Relaxed structures: P21/c BaO2H2(10-1) on P63mc PbI2(0001) [4H polytype]

1 cell of BaO2H2(10-1) on 4 of PbI2(0001), with [010] along [1-100]; the film is strained by +1.6% and −1.5% in the plane and +0.3% along its normal. The learned potential PET-MAD placed the film on the substrate, for up to three pairs of terminations. DFT then relaxed up to 6 Å on each side of the interface, with the rest of the substrate held and the rest of the film rigid, and the same atoms of each slab alone.

The interface (24 Ba, 48 H, 32 I, 48 O and 16 Pb atoms), relaxed in r2SCAN+rVV10:
168
Lattice="0 7.915 0 -9.1394 0 0 0 0 60.48" pbc="T T F"
I -4.572 2.634 6.522
I -0.002 2.634 6.522
I -6.857 6.591 6.522
I -2.287 6.591 6.522
Pb -6.855 1.314 8.407
Pb -2.286 1.314 8.407
Pb -4.57 5.271 8.407
Pb -0.001 5.271 8.407
I -6.858 3.953 10.285
I -2.289 3.953 10.285
I -4.574 7.91 10.285
I -0.004 7.91 10.285
I -6.855 1.319 13.613
I -2.285 1.319 13.613
I -4.57 5.277 13.613
I 0 5.277 13.613
Pb -4.57 2.638 15.495
Pb 0 2.638 15.495
Pb -6.855 6.596 15.495
Pb -2.285 6.596 15.495
I -4.57 0 17.376
I 0 0 17.376
I -6.855 3.957 17.376
I -2.285 3.957 17.376
I -4.57 2.638 20.674
I 0 2.638 20.674
I -6.855 6.596 20.674
I -2.285 6.596 20.674
Pb -6.855 1.319 22.556
Pb -2.285 1.319 22.556
Pb -4.57 5.277 22.556
Pb 0 5.277 22.556
I -4.57 0 24.437
I 0 0 24.437
I -6.855 3.957 24.437
I -2.285 3.957 24.437
I -4.588 5.241 27.52
I -9.136 5.059 27.758
I -7.029 1.44 27.887
I -2.146 1.493 27.897
Pb -2.249 6.572 29.249
Pb -6.883 6.581 29.287
Pb -4.583 2.606 29.418
Pb -0.006 2.562 31.125
I -4.58 7.897 31.229
I -0.03 7.334 31.496
I -2.559 4.275 31.609
I -6.573 4.28 31.762
H -4.296 2.334 32.849
O -0.096 2.421 33.367
H -8.988 1.512 33.655
O -4.319 2.222 33.804
H -2.165 3.8 34.464
O -4.073 6.84 34.48
H -7.747 2.793 34.634
Ba -6.12 0.475 34.653
O -8.842 7.839 34.676
Ba -2.297 0.96 34.869
Ba -8.91 5.212 34.953
Ba -4.859 4.39 35.099
H -3.555 6.706 35.297
O -7.233 3.055 35.417
O -2.12 3.93 35.422
H -8.867 0.323 35.565
H -9.001 2.155 36.181
H -2.274 5.696 36.158
O -6.547 6.281 36.283
O -2.338 6.561 36.597
O -4.489 1.223 36.689
O -0.318 1.636 36.862
H -7.166 5.841 36.89
H -4.577 2.143 36.991
O -8.836 5.014 37.575
O -4.647 3.998 37.726
H -7.041 7.659 37.796
H -3.376 1.137 38.058
Ba -1.914 3.527 38.071
Ba -7.192 2.792 38.17
Ba -4.549 6.733 38.262
H -8.354 5.105 38.425
Ba -0.68 7.493 38.476
H -4.697 3.657 38.638
O -7.084 0.05 38.719
O -2.881 1.043 38.903
H -4.56 1.87 39.547
H -7.209 6.125 39.464
O -2.252 5.539 39.727
O -7.247 5.239 39.864
O -0.162 2.699 39.984
O -5.154 2.396 40.118
H -2.848 6.056 40.304
H -0.208 1.812 40.381
O -4.527 6.873 40.949
O -0.34 7.862 41.111
H -2.758 4.219 41.164
Ba -6.727 0.418 41.387
H -8.134 2.836 41.369
Ba -2.868 1.196 41.566
Ba -0.217 5.114 41.619
Ba -5.494 4.397 41.806
H -4.064 6.774 41.819
H -0.417 0.223 42.042
O -2.754 3.925 42.095
O -7.692 2.88 42.245
H -0.267 2.014 42.843
H -2.79 5.79 42.846
O -7.123 6.321 43.05
O -3.04 6.657 43.212
O -4.948 1.274 43.329
O -0.863 1.609 43.492
H -5.203 2.142 43.692
H -7.724 5.912 43.693
O -0.294 5.047 44.293
O -5.235 4.007 44.449
H -7.561 7.716 44.495
H -3.919 1.156 44.725
Ba -2.494 3.53 44.732
Ba -7.774 2.816 44.917
Ba -5.119 6.73 44.981
H -8.986 5.097 45.167
Ba -1.257 7.51 45.152
O -7.65 0.069 45.428
H -5.235 3.7 45.377
O -3.456 1.058 45.595
H -5.134 1.87 46.239
H -7.782 6.125 46.156
O -2.826 5.539 46.419
O -7.821 5.239 46.556
O -0.736 2.699 46.676
O -5.728 2.396 46.81
H -3.421 6.056 46.996
H -0.781 1.812 47.073
O -5.1 6.873 47.641
O -0.917 7.883 47.827
H -3.243 4.208 47.921
H -8.757 2.861 48.007
Ba -7.313 0.428 48.067
Ba -3.454 1.195 48.288
Ba -6.036 4.43 48.414
Ba -0.782 5.165 48.397
H -4.636 6.798 48.506
H -0.951 0.262 48.751
O -3.305 3.894 48.843
O -8.263 2.933 48.856
H -0.959 2.116 49.607
H -3.432 5.765 49.582
O -7.679 6.361 49.754
O -3.536 6.673 49.905
O -5.645 1.3 50.031
O -1.458 1.604 50.265
H -5.644 2.212 50.371
H -7.951 5.813 50.504
O -5.712 3.986 51.008
O -0.894 4.848 51.138
H -8.241 7.651 51.306
H -4.37 1.198 51.437
Ba -8.168 2.665 51.408
Ba -3.16 3.552 51.528
H -0.126 5.058 51.71
Ba -5.69 6.943 51.728
H -6.172 4.311 51.803
Ba -1.815 7.39 51.865
O -8.285 0.202 52.158
O -3.842 1.063 52.246
O -7.622 4.983 52.592
O -3.597 5.698 53.02
H -7.88 5.521 53.349
H -3.778 5.725 53.967

The strained slab of P21/c BaO2H2(10-1) alone (24 Ba, 48 H and 48 O atoms), relaxed in r2SCAN+rVV10:
120
Lattice="0 7.915 0 -9.1394 0 0 0 0 34.56" pbc="T T F"
H -4.285 2.305 6.585
H -0.256 2.728 6.967
O -4.413 2.223 7.534
O -0.47 3.025 7.856
O -4.152 6.834 8.315
O -8.86 7.733 8.431
Ba -6.171 0.518 8.676
H -1.9 3.684 8.712
Ba -2.288 1.024 8.802
H -7.923 2.847 8.761
Ba -4.878 4.349 9.068
H -3.582 6.708 9.095
Ba -9.014 5.271 9.157
H -8.888 0.282 9.284
O -7.198 3.04 9.392
O -2.321 3.937 9.556
H -9.094 2.113 10.106
H -2.373 5.708 10.178
O -6.555 6.314 10.308
O -2.331 6.622 10.515
O -4.475 1.272 10.623
O -0.349 1.586 10.815
H -4.571 2.173 10.979
H -7.086 5.819 10.952
O -4.698 4.02 11.725
O -8.874 4.979 11.704
H -7.051 7.647 11.808
H -3.371 1.127 12.039
Ba -1.962 3.491 12.128
Ba -7.221 2.775 12.161
Ba -4.545 6.741 12.261
Ba -0.693 7.491 12.48
H -4.752 3.687 12.639
H -8.38 5.068 12.551
O -7.086 0.051 12.726
O -2.918 1.015 12.905
H -7.218 6.126 13.478
H -4.569 1.871 13.561
O -2.261 5.54 13.741
O -7.256 5.24 13.877
O -0.172 2.7 13.998
O -5.163 2.397 14.131
H -2.857 6.057 14.318
H -0.217 1.814 14.395
O -4.536 6.875 14.962
O -0.349 7.864 15.124
H -2.767 4.221 15.177
Ba -6.736 0.419 15.401
H -8.144 2.838 15.383
Ba -2.877 1.198 15.58
Ba -0.226 5.115 15.633
Ba -5.503 4.399 15.82
H -4.074 6.775 15.833
H -0.426 0.225 16.056
O -2.763 3.926 16.108
O -7.701 2.882 16.259
H -0.276 2.016 16.857
H -2.799 5.791 16.86
O -7.132 6.323 17.064
O -3.049 6.658 17.226
O -4.957 1.276 17.343
O -0.872 1.611 17.506
H -5.212 2.143 17.705
H -7.733 5.914 17.707
O -0.303 5.048 18.307
O -5.244 4.009 18.463
H -7.57 7.717 18.508
H -3.928 1.157 18.738
Ba -2.503 3.531 18.745
Ba -7.783 2.818 18.93
Ba -5.128 6.732 18.994
H -8.996 5.098 19.181
Ba -1.266 7.511 19.166
O -7.659 0.07 19.442
H -5.245 3.702 19.39
O -3.466 1.06 19.608
H -7.792 6.126 20.17
H -5.143 1.871 20.253
O -2.835 5.54 20.433
O -7.83 5.24 20.569
O -0.745 2.7 20.69
O -5.737 2.397 20.823
H -3.43 6.057 21.01
H -0.79 1.814 21.087
O -5.11 6.875 21.655
O -0.926 7.885 21.841
H -3.252 4.209 21.935
H -8.766 2.863 22.02
Ba -7.322 0.43 22.081
Ba -3.463 1.196 22.302
Ba -6.046 4.431 22.427
Ba -0.792 5.166 22.41
H -4.645 6.8 22.519
H -0.96 0.263 22.764
O -8.272 2.935 22.869
O -3.314 3.895 22.856
H -0.969 2.117 23.621
H -3.441 5.766 23.596
O -7.688 6.362 23.768
O -3.545 6.674 23.919
O -5.654 1.302 24.044
O -1.467 1.606 24.279
H -5.653 2.214 24.385
H -7.96 5.815 24.518
O -5.722 3.988 25.022
O -0.903 4.849 25.152
H -8.25 7.652 25.32
Ba -8.177 2.667 25.422
H -4.379 1.199 25.451
Ba -3.17 3.554 25.541
H -0.135 5.059 25.724
Ba -5.699 6.944 25.742
H -6.181 4.312 25.817
Ba -1.824 7.391 25.879
O -8.294 0.204 26.172
O -3.851 1.065 26.26
O -7.631 4.985 26.606
O -3.607 5.7 27.034
H -7.889 5.522 27.362
H -3.787 5.727 27.98
